Relaxed structures from a DFT study of Zn in place of Al at the 180° domain wall on (11-20) in wurtzite AlN

They can include metastable forms and reference structures, such as a clean host or a free molecule. Learned potentials proposed many of the starting structures, and made any amorphous part.

The defect with the wall at one place (Al119N120Zn, charge -1), relaxed in r2SCAN+rVV10:
240
Lattice="9.9454 0 0 0 10.7515 0 -0.0003 2.6871 23.3518" pbc="T T T"
N 2.798 2.967 0.82
Al 4.713 2.979 0.822
N 7.769 2.968 0.82
Al 9.684 2.98 0.824
N 0.311 4.743 0.819
Al 2.226 4.73 0.821
N 5.283 4.743 0.818
Al 7.198 4.731 0.821
N 2.798 8.343 0.818
N 7.77 8.343 0.818
Al 4.713 8.355 0.82
Al 9.685 8.355 0.821
N 0.312 10.119 0.82
Al 2.226 10.106 0.821
N 5.284 10.119 0.818
Al 7.199 10.107 0.82
N 2.808 0.275 2.349
Al 4.699 0.273 2.344
N 7.78 0.275 2.349
Al 9.672 0.273 2.344
Al 2.212 2.061 2.344
Al 7.185 2.061 2.345
Al 4.699 5.649 2.343
Al 9.671 5.649 2.343
N 2.808 5.651 2.349
N 7.78 5.651 2.349
N 0.322 7.435 2.349
Al 2.212 7.437 2.343
N 5.294 7.435 2.349
Al 7.185 7.437 2.343
N 0.322 2.059 2.352
N 5.294 2.059 2.35
N 2.803 2.958 3.899
Al 4.701 2.96 3.9
N 7.776 2.958 3.899
Al 9.674 2.96 3.9
N 0.317 4.752 3.896
Al 2.215 4.75 3.898
N 5.29 4.752 3.897
Al 7.187 4.75 3.899
N 2.803 8.334 3.898
Al 4.701 8.336 3.899
N 7.776 8.334 3.898
Al 9.674 8.336 3.899
N 0.317 10.128 3.898
Al 2.215 10.126 3.899
N 5.29 10.128 3.898
Al 7.187 10.126 3.899
N 0.321 2.059 5.447
N 5.294 2.059 5.448
N 2.809 5.651 5.445
N 7.781 5.651 5.446
N 0.322 7.435 5.446
N 5.294 7.435 5.447
N 2.808 11.026 5.447
N 7.78 11.027 5.447
Al 2.212 2.061 5.455
Al 7.185 2.062 5.456
Al 4.699 5.649 5.454
Al 9.672 5.649 5.452
Al 2.213 7.436 5.454
Al 7.185 7.437 5.455
Al 4.699 11.024 5.455
Al 9.671 11.025 5.455
N 2.798 2.966 6.978
Al 4.713 2.978 6.979
N 7.77 2.968 6.979
Al 9.685 2.979 6.978
N 0.314 4.742 6.971
Al 2.228 4.73 6.975
N 5.283 4.742 6.976
Al 7.198 4.731 6.978
N 2.798 8.342 6.978
N 7.77 8.343 6.977
Al 4.713 8.354 6.978
Al 9.685 8.355 6.976
N 0.312 10.118 6.976
Al 2.226 10.106 6.978
N 5.284 10.118 6.979
Al 7.199 10.107 6.979
Al 2.898 2.042 8.621
Al 7.873 2.044 8.622
N 4.814 2.054 8.609
N 9.788 2.053 8.605
Al 0.414 5.667 8.611
N 2.33 5.654 8.603
Al 5.385 5.666 8.619
N 7.298 5.655 8.606
Al 2.899 7.418 8.62
N 4.814 7.43 8.608
Al 7.872 7.418 8.62
N 9.787 7.431 8.604
Al 0.413 11.041 8.619
N 2.329 11.029 8.608
Al 5.386 11.042 8.621
N 7.301 11.031 8.609
Al 0.421 2.963 10.142
N 2.313 2.962 10.139
Al 5.397 2.962 10.143
N 7.288 2.963 10.141
Al 2.907 4.749 10.142
N 4.798 4.745 10.135
N 9.775 4.748 10.117
Al 7.887 4.751 10.144
Al 0.423 8.332 10.143
N 2.315 8.337 10.139
Al 5.397 8.334 10.144
N 7.287 8.338 10.138
Al 2.911 10.121 10.142
N 4.801 10.12 10.139
Al 7.884 10.122 10.143
N 9.774 10.117 10.134
N 9.778 2.047 11.677
Al 2.902 2.062 11.699
N 4.8 2.06 11.687
Al 7.883 2.061 11.701
Al 0.414 5.637 11.7
N 2.318 5.644 11.686
Al 5.392 5.646 11.695
N 7.28 5.65 11.682
Al 2.9 7.434 11.703
N 4.798 7.439 11.689
Al 7.88 7.435 11.7
N 9.777 7.44 11.686
Al 0.421 11.02 11.691
N 2.32 11.019 11.687
Al 5.392 11.022 11.698
N 7.288 11.02 11.689
N 9.733 4.691 13.145
N 7.278 2.945 13.246
Al 0.41 2.962 13.24
N 2.316 2.953 13.242
Al 5.39 2.954 13.246
N 4.814 4.74 13.23
Al 7.881 4.748 13.246
N 2.316 8.337 13.244
Al 5.39 8.336 13.246
N 7.279 8.337 13.235
Al 2.9 10.124 13.248
N 4.799 10.13 13.244
Al 7.881 10.122 13.246
N 9.776 10.139 13.233
Al 2.91 4.751 13.251
Al 0.411 8.334 13.256
Al 2.896 2.065 14.799
N 4.795 2.06 14.799
Al 7.878 2.061 14.799
N 9.774 2.058 14.799
Zn 0.432 5.644 14.799
N 2.455 5.644 14.799
Al 5.369 5.645 14.799
N 7.272 5.644 14.799
Al 2.909 7.432 14.799
Al 7.88 7.438 14.799
N 4.814 7.455 14.799
N 9.732 7.549 14.799
Al 0.412 11.02 14.799
N 2.313 11.021 14.799
Al 5.389 11.022 14.799
N 7.288 11.016 14.799
Al 2.909 4.751 16.345
Al 0.411 8.334 16.341
Al 2.9 10.124 16.349
N 7.278 2.945 16.352
Al 0.411 2.962 16.357
N 2.316 2.953 16.356
Al 5.39 2.954 16.351
N 4.814 4.74 16.368
Al 7.88 4.747 16.351
N 2.316 8.337 16.354
Al 5.39 8.336 16.351
N 7.278 8.337 16.363
N 4.798 10.13 16.354
Al 7.881 10.122 16.351
N 9.776 10.139 16.365
N 9.733 4.691 16.453
Al 2.901 2.062 17.901
Al 7.882 2.062 17.898
Al 0.412 5.636 17.9
N 2.317 5.644 17.911
Al 5.391 5.645 17.904
N 7.279 5.651 17.915
Al 2.898 7.434 17.897
N 4.797 7.438 17.907
Al 7.879 7.436 17.899
N 9.775 7.439 17.91
Al 0.42 11.019 17.908
N 2.319 11.02 17.91
Al 5.391 11.021 17.902
N 7.287 11.021 17.909
N 4.8 12.81 17.911
N 9.777 12.798 17.92
Al 5.393 2.96 19.45
Al 7.884 4.752 19.449
Al 5.393 8.332 19.449
Al 0.417 2.962 19.451
N 2.317 2.957 19.462
N 7.291 2.958 19.459
N 4.801 4.749 19.465
Al 2.903 4.75 19.451
N 9.779 4.753 19.483
Al 0.419 8.33 19.45
N 2.318 8.332 19.461
N 7.29 8.333 19.462
Al 2.907 10.123 19.451
N 4.805 10.124 19.461
Al 7.88 10.124 19.45
N 9.777 10.122 19.466
Al 0.426 5.649 21.016
Al 5.398 5.647 21.009
N 7.287 5.65 21.013
N 2.317 5.65 21.014
Al 2.911 7.435 21.008
N 4.802 7.434 21.01
Al 7.884 7.435 21.008
N 9.775 7.434 21.014
Al 0.425 11.024 21.009
N 2.316 11.025 21.009
Al 5.398 11.024 21.007
N 7.288 11.026 21.009
Al 2.911 12.812 21.007
N 4.802 12.809 21.009
Al 7.885 12.812 21.006
N 9.775 12.809 21.013
Al 0.413 2.978 22.531
N 2.329 2.965 22.541
Al 5.386 2.978 22.53
N 7.301 2.966 22.54
Al 2.9 4.729 22.532
N 4.815 4.741 22.543
Al 7.873 4.73 22.531
N 9.788 4.742 22.549
N 2.329 8.342 22.541
N 7.301 8.343 22.541
Al 0.413 8.355 22.531
Al 5.386 8.354 22.53
Al 2.899 10.106 22.53
N 4.815 10.118 22.54
Al 7.872 10.106 22.53
N 9.787 10.118 22.542

The defect with the wall at one place (Al119N120Zn, charge -1), relaxed in r2SCAN+rVV10:
240
Lattice="9.9454 0 0 0 10.7515 0 -0.0003 2.6871 23.3518" pbc="T T T"
N 2.8 2.968 0.815
Al 4.714 2.979 0.827
N 7.771 2.966 0.813
Al 9.687 2.978 0.825
N 0.312 4.742 0.811
Al 2.227 4.732 0.828
N 5.286 4.742 0.815
Al 7.202 4.731 0.827
N 2.802 8.344 0.812
N 7.77 8.343 0.809
Al 4.715 8.354 0.825
Al 9.686 8.356 0.817
N 0.312 10.119 0.809
Al 2.228 10.106 0.826
N 5.286 10.119 0.814
Al 7.201 10.106 0.826
N 2.813 0.275 2.344
Al 4.703 0.271 2.35
N 7.785 0.274 2.344
N 0.326 2.055 2.34
Al 2.216 2.059 2.348
N 5.299 2.057 2.345
Al 7.189 2.058 2.348
N 2.812 5.652 2.347
Al 4.702 5.65 2.349
N 7.787 5.65 2.344
Al 9.679 5.652 2.348
N 0.325 7.437 2.323
Al 2.213 7.44 2.349
N 5.302 7.433 2.341
Al 7.193 7.437 2.348
Al 9.677 11.02 2.349
N 2.812 2.957 3.894
Al 4.708 2.959 3.904
N 7.78 2.956 3.892
Al 9.679 2.957 3.897
N 0.322 4.736 3.883
Al 2.217 4.75 3.907
N 5.299 4.748 3.892
Al 7.197 4.751 3.904
N 2.821 8.339 3.887
Al 4.709 8.334 3.901
N 7.782 8.332 3.892
Al 9.687 8.325 3.905
N 0.324 10.128 3.892
Al 2.22 10.123 3.907
N 5.302 10.128 3.895
Al 7.201 10.122 3.909
N 0.324 2.076 5.439
N 5.301 2.067 5.449
N 7.784 5.642 5.448
Al 9.689 5.651 5.446
N 0.368 7.38 5.351
N 5.286 7.428 5.435
N 2.822 11.026 5.441
N 7.783 11.026 5.449
Al 2.219 2.059 5.452
Al 7.2 2.062 5.454
N 2.822 5.634 5.452
Al 4.71 5.643 5.452
Al 2.221 7.436 5.452
Al 7.191 7.44 5.457
Al 4.71 11.025 5.452
Al 9.689 11.022 5.462
N 2.812 2.953 7.005
Al 4.711 2.959 7.005
N 7.787 2.958 7.005
Al 9.688 2.957 7.005
N 0.326 4.747 7.005
N 5.304 4.748 7.005
Al 2.222 4.75 7.005
Al 7.203 4.754 7.005
N 2.828 8.333 7.005
Al 4.732 8.334 7.005
N 7.646 8.334 7.005
Zn 9.669 8.33 7.004
Al 2.22 10.126 7.005
N 5.286 10.144 7.005
Al 7.191 10.12 7.005
N 0.367 10.237 7.005
Al 9.689 11.023 8.547
N 0.324 2.076 8.571
Al 2.219 2.058 8.557
N 5.302 2.067 8.56
Al 7.2 2.062 8.555
N 2.822 5.634 8.558
Al 4.71 5.643 8.557
N 7.784 5.642 8.562
Al 9.689 5.651 8.563
Al 2.22 7.436 8.557
N 5.286 7.428 8.574
Al 7.191 7.44 8.552
N 2.822 11.026 8.569
Al 4.711 11.025 8.557
N 7.784 11.026 8.56
N 0.367 7.38 8.659
N 2.813 2.958 10.114
Al 4.709 2.958 10.108
N 7.781 2.957 10.116
Al 9.68 2.956 10.114
N 0.323 4.735 10.125
N 5.3 4.747 10.117
Al 2.218 4.75 10.104
Al 7.198 4.751 10.107
N 2.821 8.339 10.121
Al 4.71 8.333 10.111
N 7.783 8.333 10.117
Al 9.688 8.324 10.106
N 0.325 10.127 10.117
Al 2.221 10.124 10.105
N 5.303 10.127 10.113
Al 7.202 10.123 10.103
N 0.322 2.059 11.672
Al 2.22 2.06 11.656
N 5.295 2.062 11.667
Al 7.193 2.059 11.657
N 2.808 5.647 11.665
Al 4.706 5.648 11.655
N 7.783 5.645 11.668
Al 9.683 5.65 11.656
N 0.321 7.441 11.689
Al 2.216 7.441 11.655
N 5.298 7.438 11.671
Al 7.196 7.439 11.657
N 2.81 11.022 11.668
Al 4.707 11.02 11.655
N 7.782 11.021 11.668
Al 9.68 11.018 11.656
N 2.811 2.963 13.215
Al 4.702 2.961 13.213
N 7.784 2.962 13.216
Al 9.675 2.961 13.215
N 0.325 4.746 13.218
Al 2.215 4.749 13.212
N 5.297 4.746 13.215
Al 7.189 4.748 13.213
N 2.812 8.338 13.218
Al 4.702 8.336 13.215
N 7.783 8.339 13.22
Al 9.674 8.337 13.222
N 0.325 10.123 13.22
Al 2.216 10.123 13.214
N 5.298 10.122 13.216
Al 7.188 10.123 13.213
Al 2.227 2.043 14.736
Al 7.2 2.042 14.736
N 0.312 2.055 14.748
N 5.285 2.055 14.746
N 2.799 5.655 14.746
Al 4.714 5.667 14.736
N 7.771 5.654 14.747
Al 9.687 5.667 14.737
Al 2.227 7.419 14.737
N 5.285 7.43 14.748
Al 7.2 7.418 14.738
N 2.799 11.031 14.747
Al 4.714 11.042 14.735
N 7.771 11.03 14.747
Al 9.687 11.043 14.737
N 0.312 7.43 14.754
Al 0.415 2.979 16.379
N 2.33 2.967 16.376
Al 5.387 2.979 16.378
N 7.302 2.967 16.376
Al 2.901 4.731 16.378
N 4.816 4.743 16.376
Al 7.874 4.73 16.378
N 9.788 4.742 16.377
N 2.331 8.343 16.378
N 7.302 8.342 16.378
Al 0.416 8.355 16.382
Al 5.387 8.354 16.379
Al 2.902 10.107 16.378
N 4.817 10.119 16.376
Al 7.874 10.106 16.378
N 9.789 10.118 16.377
Al 2.915 2.061 17.901
Al 7.887 2.061 17.901
Al 0.428 5.649 17.902
Al 5.401 5.648 17.901
N 2.319 5.651 17.907
N 7.292 5.65 17.907
Al 2.915 7.437 17.902
N 4.806 7.434 17.908
Al 7.887 7.436 17.902
N 9.778 7.434 17.909
Al 0.428 11.025 17.901
N 2.32 11.027 17.907
Al 5.401 11.024 17.901
N 7.292 11.026 17.907
N 4.806 12.81 17.907
N 9.778 12.811 17.907
Al 0.426 2.96 19.456
N 2.324 2.958 19.456
Al 5.399 2.959 19.457
N 7.297 2.958 19.456
Al 2.913 4.75 19.457
Al 7.885 4.749 19.457
N 4.81 4.752 19.456
N 9.783 4.752 19.456
Al 0.426 8.336 19.458
N 2.324 8.333 19.456
Al 5.399 8.335 19.457
N 7.296 8.333 19.456
Al 2.913 10.126 19.457
N 4.81 10.127 19.455
Al 7.885 10.125 19.456
N 9.783 10.128 19.454
Al 0.428 5.649 21.012
Al 5.401 5.648 21.013
N 2.319 5.651 21.005
N 7.292 5.65 21.005
Al 2.914 7.437 21.013
N 4.805 7.434 21.005
Al 7.888 7.436 21.012
N 9.778 7.434 21.005
Al 0.428 11.025 21.01
N 2.319 11.027 21.004
Al 5.401 11.024 21.012
N 7.291 11.026 21.003
Al 2.915 12.812 21.012
N 4.806 12.81 21.005
Al 7.887 12.812 21.012
N 9.778 12.811 21.003
Al 0.415 2.979 22.534
N 2.33 2.967 22.535
Al 5.387 2.978 22.536
N 7.302 2.966 22.535
Al 2.901 4.731 22.536
N 4.816 4.742 22.536
Al 7.873 4.73 22.535
N 9.788 4.742 22.534
N 2.33 8.343 22.536
N 7.302 8.341 22.535
Al 0.415 8.355 22.535
Al 5.387 8.354 22.536
Al 2.901 10.107 22.536
N 4.816 10.117 22.534
Al 7.872 10.105 22.533
N 9.786 10.117 22.528

The defect with the wall at one place (Al119N120Zn, charge -1), relaxed in r2SCAN+rVV10:
240
Lattice="9.9454 0 0 0 10.7515 0 -0.0003 2.6871 23.3518" pbc="T T T"
N 2.796 2.966 0.815
Al 4.711 2.979 0.822
N 7.768 2.966 0.815
Al 9.683 2.979 0.821
N 0.309 4.743 0.815
Al 2.224 4.73 0.822
N 5.282 4.742 0.816
Al 7.197 4.73 0.822
N 2.796 8.342 0.816
N 7.768 8.342 0.816
Al 4.711 8.354 0.822
Al 9.683 8.355 0.823
N 0.309 10.118 0.813
Al 2.224 10.106 0.821
N 5.282 10.118 0.815
Al 7.197 10.106 0.821
N 2.807 0.275 2.345
Al 4.697 0.272 2.344
N 7.779 0.275 2.345
Al 9.67 0.273 2.342
N 0.32 2.059 2.345
Al 2.211 2.06 2.344
N 5.293 2.058 2.346
Al 7.184 2.061 2.345
N 2.807 5.65 2.346
Al 4.697 5.648 2.345
Al 9.67 5.649 2.345
N 7.779 5.65 2.347
N 0.32 7.434 2.346
Al 2.211 7.436 2.345
N 5.293 7.434 2.347
Al 7.184 7.436 2.346
N 2.802 2.957 3.894
Al 4.7 2.959 3.901
N 7.774 2.958 3.895
Al 9.672 2.96 3.899
Al 2.213 4.749 3.9
Al 7.186 4.75 3.902
N 0.316 4.752 3.894
N 5.289 4.751 3.896
N 2.802 8.332 3.895
Al 4.7 8.335 3.901
N 7.775 8.333 3.896
Al 9.673 8.335 3.901
N 0.316 10.127 3.888
Al 2.213 10.125 3.899
N 5.289 10.126 3.893
Al 7.187 10.125 3.9
N 0.321 2.058 5.44
N 5.294 2.058 5.445
N 2.808 5.65 5.444
N 7.78 5.65 5.446
N 0.32 7.434 5.444
N 5.295 7.433 5.445
N 2.81 11.026 5.44
N 7.78 11.026 5.443
Al 9.672 11.023 5.449
Al 2.211 2.058 5.454
Al 7.185 2.061 5.457
Al 4.699 5.647 5.456
Al 9.671 5.648 5.456
Al 2.21 7.436 5.455
Al 7.186 7.438 5.459
Al 4.699 11.023 5.454
N 2.796 2.963 6.975
Al 4.709 2.975 6.981
N 7.771 2.967 6.975
Al 9.687 2.974 6.978
N 0.315 4.737 6.97
Al 2.228 4.726 6.976
N 5.282 4.739 6.977
Al 7.198 4.729 6.98
N 2.797 8.341 6.974
N 7.77 8.345 6.979
Al 4.711 8.353 6.979
Al 9.688 8.359 6.981
N 0.319 10.119 6.956
Al 2.226 10.107 6.975
N 5.281 10.116 6.971
Al 7.198 10.11 6.981
Al 2.89 2.038 8.623
Al 7.875 2.04 8.622
N 4.805 2.054 8.61
N 9.79 2.054 8.604
N 2.331 5.65 8.604
Al 0.415 5.661 8.612
Al 5.383 5.665 8.62
N 7.296 5.654 8.608
Al 2.894 7.417 8.619
N 4.809 7.426 8.605
Al 7.878 7.417 8.622
N 9.79 7.413 8.595
Al 0.408 11.031 8.619
N 2.33 11.025 8.603
Al 5.381 11.042 8.617
N 7.285 11.038 8.603
N 9.73 10.062 10.038
N 2.314 2.964 10.141
Al 5.396 2.962 10.14
N 7.278 2.965 10.132
Al 2.906 4.745 10.141
N 4.798 4.75 10.142
Al 7.887 4.744 10.139
N 9.775 4.758 10.13
Al 0.417 8.339 10.132
N 2.314 8.332 10.139
Al 5.396 8.332 10.139
N 7.278 8.325 10.143
Al 2.916 10.123 10.144
N 4.813 10.111 10.128
Al 7.885 10.121 10.138
Al 0.417 2.96 10.15
Al 2.911 2.055 11.696
N 4.816 2.079 11.694
Al 7.882 2.061 11.696
N 9.734 2.174 11.694
Al 0.414 5.644 11.696
N 2.315 5.643 11.694
Al 5.392 5.646 11.697
N 7.29 5.64 11.694
Al 2.899 7.44 11.696
N 4.798 7.435 11.694
Al 7.881 7.437 11.696
N 9.777 7.434 11.694
Zn 0.433 11.019 11.696
N 2.456 11.019 11.693
Al 5.371 11.021 11.697
N 7.274 11.019 11.694
Al 0.412 2.958 13.236
N 2.317 2.96 13.25
Al 5.391 2.959 13.247
Al 2.901 4.748 13.245
Al 7.882 4.745 13.247
Al 5.391 8.329 13.246
N 7.279 8.32 13.248
Al 2.91 10.126 13.241
Al 7.88 10.123 13.246
N 7.279 2.961 13.258
N 4.8 4.753 13.25
N 9.777 4.763 13.261
Al 0.411 8.337 13.252
N 2.317 8.328 13.251
N 4.815 10.115 13.264
N 9.733 10.067 13.347
Al 2.899 2.058 14.792
N 4.797 2.062 14.803
Al 7.879 2.059 14.795
N 9.776 2.062 14.806
Al 0.42 5.643 14.804
N 2.319 5.643 14.806
Al 5.391 5.645 14.797
N 7.287 5.644 14.804
Al 2.902 7.437 14.796
N 4.8 7.434 14.806
Al 7.883 7.437 14.794
N 9.777 7.422 14.815
Al 0.413 11.011 14.795
N 2.317 11.019 14.806
Al 5.391 11.02 14.8
N 7.279 11.026 14.811
Al 0.419 2.953 16.347
Al 5.392 2.955 16.346
Al 2.906 4.747 16.348
Al 7.88 4.748 16.348
Al 0.416 8.336 16.348
Al 5.393 8.334 16.347
Al 2.903 10.126 16.348
Al 7.883 10.128 16.346
N 2.317 2.956 16.356
N 7.29 2.957 16.357
N 4.804 4.747 16.356
N 9.777 4.745 16.361
N 2.316 8.333 16.357
N 7.291 8.334 16.354
N 4.801 10.124 16.36
N 9.778 10.127 16.377
Al 2.907 2.061 17.9
N 4.805 2.061 17.907
Al 7.88 2.061 17.901
N 9.778 2.062 17.911
Al 0.42 5.645 17.902
N 2.319 5.645 17.907
Al 5.394 5.645 17.9
N 7.291 5.646 17.907
Al 2.906 7.438 17.9
N 4.805 7.436 17.907
Al 7.881 7.438 17.899
N 9.778 7.436 17.91
Al 0.421 11.021 17.909
N 2.32 11.022 17.911
Al 5.393 11.02 17.901
N 7.29 11.021 17.91
Al 0.422 2.959 19.452
N 2.32 2.957 19.459
Al 5.395 2.958 19.451
N 7.293 2.957 19.459
Al 2.909 4.749 19.451
N 4.806 4.75 19.458
Al 7.881 4.749 19.451
N 9.779 4.75 19.46
Al 0.422 8.334 19.452
N 2.32 8.332 19.459
Al 5.395 8.333 19.451
N 7.293 8.332 19.458
Al 2.909 10.125 19.453
N 4.806 10.125 19.461
Al 7.882 10.125 19.452
N 9.779 10.126 19.466
Al 0.425 5.648 21.009
N 2.316 5.649 21.007
Al 5.398 5.648 21.008
N 7.289 5.649 21.007
Al 2.912 7.435 21.009
N 4.803 7.433 21.007
Al 7.885 7.435 21.008
N 9.775 7.434 21.008
Al 0.426 11.024 21.012
N 2.317 11.025 21.009
Al 5.398 11.023 21.009
N 7.289 11.025 21.008
Al 2.912 12.811 21.009
N 4.803 12.809 21.007
Al 7.885 12.811 21.009
N 9.775 12.81 21.008
Al 0.412 2.978 22.531
N 2.327 2.966 22.537
Al 5.385 2.978 22.531
N 7.3 2.966 22.538
Al 2.899 4.729 22.531
N 4.814 4.742 22.538
Al 7.871 4.729 22.531
N 9.786 4.742 22.538
N 2.327 8.341 22.538
N 7.3 8.341 22.538
Al 0.412 8.354 22.532
Al 5.385 8.353 22.531
Al 2.899 10.105 22.532
N 4.814 10.117 22.539
Al 7.871 10.105 22.532
N 9.786 10.117 22.54

The defect with the wall at one place (Al119N120Zn, charge -1), relaxed in r2SCAN+rVV10:
240
Lattice="9.9454 0 0 0 10.7515 0 -0.0003 2.6871 23.3518" pbc="T T T"
N 2.794 2.966 0.815
Al 4.709 2.979 0.821
N 7.766 2.966 0.814
Al 9.681 2.979 0.821
N 0.307 4.743 0.815
Al 2.222 4.73 0.822
N 5.28 4.743 0.815
Al 7.195 4.73 0.822
N 2.794 8.342 0.816
N 7.766 8.342 0.816
Al 4.709 8.354 0.822
Al 9.681 8.355 0.823
N 0.307 10.118 0.813
Al 2.222 10.105 0.821
N 5.28 10.118 0.814
Al 7.195 10.106 0.821
N 2.804 0.275 2.344
Al 4.694 0.273 2.342
N 7.776 0.275 2.344
Al 9.667 0.274 2.341
N 0.317 2.059 2.345
Al 2.208 2.06 2.344
N 5.29 2.059 2.346
Al 7.181 2.061 2.343
N 2.804 5.65 2.346
Al 4.695 5.649 2.344
Al 9.667 5.649 2.344
N 7.776 5.65 2.346
N 0.318 7.434 2.346
Al 2.208 7.436 2.344
N 5.29 7.434 2.346
Al 7.181 7.436 2.345
N 2.799 2.958 3.894
Al 4.697 2.959 3.902
N 7.771 2.959 3.893
Al 9.669 2.96 3.9
Al 2.211 4.75 3.902
N 0.313 4.751 3.893
N 5.286 4.751 3.894
Al 7.184 4.751 3.902
N 2.8 8.333 3.894
Al 4.698 8.334 3.902
N 7.772 8.334 3.894
Al 9.67 8.335 3.902
N 0.313 10.126 3.887
Al 2.211 10.126 3.9
N 5.285 10.126 3.891
Al 7.183 10.126 3.9
N 0.312 2.063 5.442
N 5.285 2.063 5.446
N 2.8 5.645 5.447
N 7.772 5.647 5.446
Al 9.671 5.647 5.449
N 0.313 7.439 5.445
N 5.288 7.438 5.446
N 2.8 11.022 5.443
Al 4.697 11.022 5.448
N 7.771 11.023 5.441
Al 9.67 11.023 5.442
Al 2.21 2.061 5.45
Al 7.184 2.063 5.45
Al 4.698 5.647 5.451
Al 2.21 7.438 5.451
Al 7.186 7.44 5.453
N 2.802 2.959 6.995
Al 4.691 2.96 7.008
N 7.776 2.965 6.993
Al 9.668 2.957 7.008
N 0.318 4.743 6.99
Al 2.208 4.744 7.008
N 5.291 4.746 6.995
Al 7.182 4.749 7.007
N 2.806 8.337 6.994
Al 4.695 8.337 7.007
N 7.779 8.339 6.998
Al 9.672 8.34 7.013
N 0.319 10.125 6.976
Al 2.208 10.124 7.007
N 5.29 10.12 6.988
Al 7.181 10.127 7.007
Al 2.22 2.035 8.534
Al 7.19 2.047 8.529
N 0.308 2.054 8.524
N 5.274 2.058 8.527
N 2.798 5.649 8.526
Al 4.71 5.665 8.529
N 7.768 5.654 8.526
Al 9.685 5.667 8.522
N 0.321 7.417 8.517
Al 2.227 7.414 8.528
N 5.281 7.427 8.525
Al 7.198 7.419 8.534
N 2.802 11.026 8.522
Al 4.717 11.04 8.527
N 7.748 11.04 8.518
Al 9.674 11.035 8.52
N 9.793 4.755 10.149
N 4.829 10.111 10.146
N 9.756 10.059 10.069
Al 0.407 2.978 10.176
N 2.33 2.965 10.159
Al 5.383 2.983 10.171
N 7.288 2.973 10.155
Al 2.894 4.727 10.17
N 4.81 4.748 10.163
Al 7.879 4.726 10.17
N 2.336 8.333 10.157
N 7.289 8.332 10.167
Al 0.414 8.354 10.165
Al 5.384 8.351 10.171
Al 2.904 10.105 10.173
Al 7.885 10.101 10.169
Al 2.917 2.051 11.691
N 4.815 2.074 11.697
Al 7.887 2.059 11.69
N 9.734 2.168 11.697
Al 0.421 5.646 11.693
N 2.314 5.646 11.697
Al 5.399 5.648 11.692
N 7.291 5.644 11.697
Al 2.906 7.436 11.693
N 4.798 7.431 11.698
Al 7.888 7.435 11.692
N 9.777 7.429 11.697
Zn 0.44 11.023 11.7
N 2.453 11.021 11.698
Al 5.38 11.022 11.691
N 7.277 11.022 11.696
Al 0.416 2.957 13.238
N 2.321 2.959 13.249
Al 5.394 2.96 13.249
Al 2.905 4.746 13.247
Al 7.885 4.744 13.249
N 4.803 4.754 13.25
Al 5.395 8.329 13.25
N 7.283 8.319 13.248
Al 2.914 10.125 13.243
N 7.282 2.96 13.257
N 9.78 4.762 13.26
Al 0.415 8.337 13.256
N 2.32 8.326 13.252
N 4.819 10.116 13.263
Al 7.883 10.121 13.251
N 9.734 10.064 13.352
Al 2.901 2.057 14.792
N 4.799 2.061 14.804
Al 7.881 2.059 14.794
N 9.778 2.061 14.807
Al 0.423 5.642 14.804
N 2.321 5.642 14.806
Al 5.394 5.644 14.797
N 7.29 5.644 14.805
Al 2.904 7.437 14.797
N 4.802 7.433 14.807
Al 7.885 7.436 14.794
N 9.78 7.42 14.817
Al 0.415 11.01 14.797
N 2.32 11.018 14.807
Al 5.393 11.02 14.8
N 7.281 11.026 14.812
Al 0.42 2.952 16.348
Al 5.394 2.954 16.347
Al 2.908 4.746 16.349
Al 7.881 4.747 16.348
Al 0.418 8.335 16.349
Al 5.395 8.334 16.348
Al 2.904 10.126 16.349
Al 7.885 10.127 16.347
N 2.319 2.956 16.357
N 7.291 2.957 16.357
N 4.806 4.747 16.356
N 9.778 4.744 16.362
N 2.318 8.332 16.357
N 7.292 8.334 16.355
N 4.802 10.123 16.361
N 9.78 10.126 16.379
Al 2.908 2.061 17.901
N 4.806 2.061 17.907
Al 7.881 2.06 17.901
N 9.778 2.061 17.912
Al 0.421 5.644 17.902
N 2.32 5.645 17.907
Al 5.395 5.644 17.9
N 7.292 5.646 17.907
Al 2.907 7.437 17.9
N 4.806 7.436 17.907
Al 7.882 7.438 17.899
N 9.779 7.435 17.91
Al 0.422 11.021 17.91
N 2.321 11.021 17.912
Al 5.394 11.019 17.902
N 7.291 11.021 17.91
Al 0.422 2.958 19.452
N 2.321 2.957 19.459
Al 5.395 2.957 19.451
N 7.293 2.957 19.459
Al 2.909 4.748 19.451
N 4.807 4.75 19.458
Al 7.881 4.749 19.451
N 9.779 4.75 19.46
Al 0.422 8.334 19.452
N 2.32 8.332 19.459
Al 5.395 8.333 19.451
N 7.293 8.332 19.459
Al 2.909 10.124 19.453
N 4.807 10.125 19.461
Al 7.882 10.125 19.452
N 9.779 10.125 19.467
Al 0.425 5.648 21.009
N 2.316 5.649 21.007
Al 5.398 5.648 21.008
N 7.288 5.649 21.006
Al 2.911 7.435 21.009
N 4.802 7.433 21.007
Al 7.884 7.435 21.008
N 9.775 7.433 21.008
Al 0.425 11.024 21.012
N 2.316 11.025 21.009
Al 5.398 11.023 21.009
N 7.288 11.025 21.008
Al 2.912 12.81 21.009
N 4.802 12.809 21.006
Al 7.884 12.81 21.009
N 9.775 12.81 21.008
Al 0.411 2.978 22.531
N 2.326 2.966 22.537
Al 5.383 2.978 22.53
N 7.298 2.966 22.537
Al 2.897 4.729 22.531
N 4.812 4.742 22.537
Al 7.87 4.729 22.53
N 9.785 4.742 22.538
N 2.326 8.341 22.538
N 7.299 8.341 22.538
Al 0.411 8.354 22.532
Al 5.384 8.354 22.531
Al 2.898 10.104 22.532
N 4.812 10.117 22.539
Al 7.87 10.105 22.532
N 9.785 10.117 22.541
